Relaxed structures: I4/mmm Ca2ZnN2(001) on P-3m1 CaMg2N2(0001)

5 cells of Ca2ZnN2(001) on 6 of CaMg2N2(0001), with [010] along [11-20]; the film is strained by +2.8% and −1.1% in the plane and −0.3% along its normal. The learned potential PET-MAD placed the film on the substrate, for up to three pairs of terminations. DFT then relaxed up to 6 Å on each side of the interface, with the rest of the substrate held and the rest of the film rigid, and the same atoms of each slab alone.

The interface (58 Ca, 36 Mg, 76 N and 20 Zn atoms), relaxed in r2SCAN+rVV10:
190
Lattice="3.5231 0 0 0 18.3068 0 0 0 56" pbc="T T F"
Mg 1.762 1.019 7.352
Mg 0 4.07 7.352
Mg 1.762 7.121 7.352
Mg 0 10.172 7.352
Mg 1.762 13.223 7.352
Mg 0 16.274 7.352
N 0.001 2.035 7.943
N 1.762 5.086 7.943
N 0.001 8.137 7.943
N 1.762 11.188 7.943
N 0.001 14.239 7.943
N 1.762 17.291 7.943
Ca 0.007 0.004 9.545
Ca 1.768 3.055 9.545
Ca 0.007 6.106 9.545
Ca 1.768 9.157 9.545
Ca 0.007 12.209 9.545
Ca 1.768 15.26 9.545
N 1.763 1.017 11.171
N 0.001 4.068 11.171
N 1.763 7.119 11.171
N 0.001 10.17 11.171
N 1.763 13.221 11.171
N 0.001 16.272 11.171
Mg 0.001 2.034 11.716
Mg 1.762 5.085 11.716
Mg 0.001 8.136 11.716
Mg 1.762 11.188 11.716
Mg 0.001 14.239 11.716
Mg 1.762 17.29 11.716
Mg 1.762 1.017 13.405
Mg 0 4.068 13.405
Mg 1.762 7.119 13.405
Mg 0 10.171 13.405
Mg 1.762 13.222 13.405
Mg 0 16.273 13.405
N 0 2.034 13.963
N 1.762 5.085 13.963
N 0 8.136 13.963
N 1.762 11.188 13.963
N 0 14.239 13.963
N 1.762 17.29 13.963
Ca 0 0 15.58
Ca 1.762 3.051 15.58
Ca 0 6.102 15.58
Ca 1.762 9.153 15.58
Ca 0 12.204 15.58
Ca 1.762 15.256 15.58
N 1.762 1.017 17.197
N 0 4.068 17.197
N 1.762 7.119 17.197
N 0 10.171 17.197
N 1.762 13.222 17.197
N 0 16.273 17.197
Mg 0 2.034 17.755
Mg 1.762 5.085 17.755
Mg 0 8.136 17.755
Mg 1.762 11.188 17.755
Mg 0 14.239 17.755
Mg 1.762 17.29 17.755
Mg 1.786 0.971 19.412
Mg 3.513 4.066 19.4
Mg 1.757 7.163 19.39
Mg 3.513 10.179 19.526
Mg 1.783 13.233 19.547
Mg 3.51 16.268 19.519
N 1.749 5.092 19.903
N 0.013 1.993 19.954
N 3.52 8.138 19.973
N 1.757 11.201 20.107
N 0.018 14.258 20.118
N 1.758 17.299 20.092
Ca 1.717 2.986 21.437
Ca 3.506 6.135 21.382
Ca 0.167 0.054 21.707
Ca 1.709 9.045 21.776
Ca 0.1 12.203 21.773
Ca 1.678 15.336 21.781
N 3.512 4.131 22.749
N 1.619 6.963 23.036
Mg 1.763 4.992 23.266
N 1.614 1.3 23.439
N 0.207 16.399 23.439
N 0.24 9.882 23.508
N 1.584 13.131 23.483
Mg 3.329 2.461 23.83
Mg 3.334 7.65 23.919
Mg 2.101 10.995 24.034
Mg 3.21 14.336 24.04
Mg 2.188 17.688 24.064
Ca 0.73 9.315 25.919
Ca 1.302 1.591 25.977
Ca 1.132 5.447 26.003
Ca 1.058 12.803 25.965
Ca 0.799 16.261 25.963
N 3.038 3.367 26.067
N 3.008 7.171 26.101
N 2.486 10.927 26.204
N 2.803 14.46 26.185
N 2.622 17.959 26.184
Zn 2.917 3.468 27.899
Zn 2.874 7.266 27.921
Zn 2.65 10.95 28.006
Zn 2.793 14.52 27.998
Zn 2.742 18.092 27.987
N 2.813 3.58 29.724
N 2.789 7.246 29.745
N 2.808 10.906 29.809
N 2.781 14.561 29.806
N 2.821 18.219 29.794
Ca 1.051 1.731 29.973
Ca 1.054 5.4 29.96
Ca 1.036 9.067 29.98
Ca 1.02 12.726 30.008
Ca 1.035 16.379 30.003
Ca 2.802 3.573 32.152
Ca 2.802 7.234 32.152
Ca 2.802 10.895 32.152
Ca 2.802 14.557 32.152
Ca 2.802 18.218 32.152
N 1.04 1.742 32.359
N 1.04 5.403 32.359
N 1.04 9.065 32.359
N 1.04 12.726 32.359
N 1.04 16.387 32.359
Zn 1.041 1.742 34.185
Zn 1.041 5.403 34.185
Zn 1.041 9.064 34.185
Zn 1.041 12.726 34.185
Zn 1.041 16.387 34.185
N 1.04 1.742 36.011
N 1.04 5.403 36.011
N 1.04 9.065 36.011
N 1.04 12.726 36.011
N 1.04 16.387 36.011
Ca 2.802 3.573 36.218
Ca 2.802 7.234 36.218
Ca 2.802 10.895 36.218
Ca 2.802 14.557 36.218
Ca 2.802 18.218 36.218
Ca 1.04 1.742 38.397
Ca 1.04 5.403 38.397
Ca 1.04 9.065 38.397
Ca 1.04 12.726 38.397
Ca 1.04 16.387 38.397
N 2.802 3.573 38.604
N 2.802 7.234 38.604
N 2.802 10.895 38.604
N 2.802 14.557 38.604
N 2.802 18.218 38.604
Zn 2.802 3.572 40.43
Zn 2.802 7.234 40.43
Zn 2.802 10.895 40.43
Zn 2.802 14.556 40.43
Zn 2.802 18.218 40.43
N 2.802 3.573 42.256
N 2.802 7.234 42.256
N 2.802 10.895 42.256
N 2.802 14.557 42.256
N 2.802 18.218 42.256
Ca 1.04 1.742 42.463
Ca 1.04 5.403 42.463
Ca 1.04 9.065 42.463
Ca 1.04 12.726 42.463
Ca 1.04 16.387 42.463
Ca 2.802 3.572 44.621
Ca 2.802 7.233 44.621
Ca 2.802 10.895 44.621
Ca 2.802 14.556 44.621
Ca 2.802 18.217 44.621
N 1.043 1.74 44.82
N 1.043 5.401 44.82
N 1.043 9.063 44.82
N 1.043 12.724 44.82
N 1.043 16.386 44.82
Zn 1.042 1.743 46.64
Zn 1.042 5.405 46.64
Zn 1.042 9.066 46.64
Zn 1.042 12.727 46.64
Zn 1.042 16.389 46.64
N 1.038 1.744 48.466
N 1.038 5.405 48.466
N 1.038 9.067 48.466
N 1.038 12.728 48.466
N 1.038 16.389 48.466
Ca 2.804 3.573 48.698
Ca 2.804 7.235 48.698
Ca 2.804 10.896 48.698
Ca 2.804 14.557 48.698
Ca 2.804 18.219 48.698

The strained slab of I4/mmm Ca2ZnN2(001) alone (40 Ca, 40 N and 20 Zn atoms), relaxed in r2SCAN+rVV10:
100
Lattice="3.5231 0 0 0 18.3068 0 0 0 35.84" pbc="T T F"
Ca 1.062 1.774 6.546
Ca 1.061 5.435 6.546
Ca 1.061 9.096 6.546
Ca 1.062 12.758 6.546
Ca 1.062 16.419 6.546
N 2.82 3.604 6.747
N 2.82 7.266 6.747
N 2.821 10.927 6.747
N 2.821 14.589 6.747
N 2.82 18.25 6.747
Zn 2.824 3.603 8.572
Zn 2.824 7.264 8.572
Zn 2.825 10.925 8.572
Zn 2.825 14.587 8.572
Zn 2.824 18.248 8.572
N 2.827 3.601 10.392
N 2.827 7.262 10.392
N 2.827 10.923 10.392
N 2.827 14.585 10.392
N 2.827 18.246 10.392
Ca 1.065 1.77 10.603
Ca 1.065 5.432 10.603
Ca 1.065 9.093 10.603
Ca 1.065 12.754 10.603
Ca 1.065 16.416 10.603
Ca 2.827 3.601 12.765
Ca 2.827 7.262 12.765
Ca 2.827 10.923 12.765
Ca 2.827 14.585 12.765
Ca 2.827 18.246 12.765
N 1.065 1.77 12.972
N 1.065 5.432 12.972
N 1.065 9.093 12.972
N 1.065 12.754 12.972
N 1.065 16.416 12.972
Zn 1.065 1.77 14.798
Zn 1.065 5.431 14.798
Zn 1.065 9.092 14.798
Zn 1.065 12.754 14.798
Zn 1.065 16.415 14.798
N 1.065 1.77 16.624
N 1.065 5.431 16.624
N 1.065 9.093 16.624
N 1.065 12.754 16.624
N 1.065 16.416 16.624
Ca 2.827 3.601 16.831
Ca 2.827 7.262 16.831
Ca 2.827 10.923 16.831
Ca 2.827 14.585 16.831
Ca 2.827 18.246 16.831
Ca 1.065 1.77 19.011
Ca 1.065 5.431 19.011
Ca 1.065 9.093 19.011
Ca 1.065 12.754 19.011
Ca 1.065 16.415 19.011
N 2.827 3.601 19.217
N 2.827 7.262 19.217
N 2.827 10.924 19.217
N 2.827 14.585 19.217
N 2.827 18.246 19.217
Zn 2.827 3.6 21.043
Zn 2.827 7.262 21.043
Zn 2.827 10.923 21.043
Zn 2.827 14.585 21.043
Zn 2.827 18.246 21.043
N 2.827 3.601 22.869
N 2.827 7.262 22.869
N 2.827 10.924 22.869
N 2.827 14.585 22.869
N 2.827 18.246 22.869
Ca 1.065 1.77 23.076
Ca 1.065 5.431 23.076
Ca 1.065 9.093 23.076
Ca 1.065 12.754 23.076
Ca 1.065 16.416 23.076
Ca 2.827 3.6 25.235
Ca 2.827 7.261 25.235
Ca 2.827 10.923 25.235
Ca 2.827 14.584 25.235
Ca 2.827 18.245 25.235
N 1.068 1.768 25.433
N 1.068 5.429 25.433
N 1.068 9.091 25.433
N 1.068 12.752 25.433
N 1.068 16.414 25.433
Zn 1.067 1.771 27.253
Zn 1.067 5.433 27.253
Zn 1.067 9.094 27.253
Zn 1.067 12.755 27.253
Zn 1.067 16.417 27.253
N 1.063 1.772 29.08
N 1.063 5.433 29.08
N 1.063 9.095 29.08
N 1.063 12.756 29.08
N 1.063 16.418 29.08
Ca 2.828 3.602 29.312
Ca 2.828 7.263 29.312
Ca 2.828 10.924 29.312
Ca 2.828 14.586 29.312
Ca 2.828 18.247 29.312
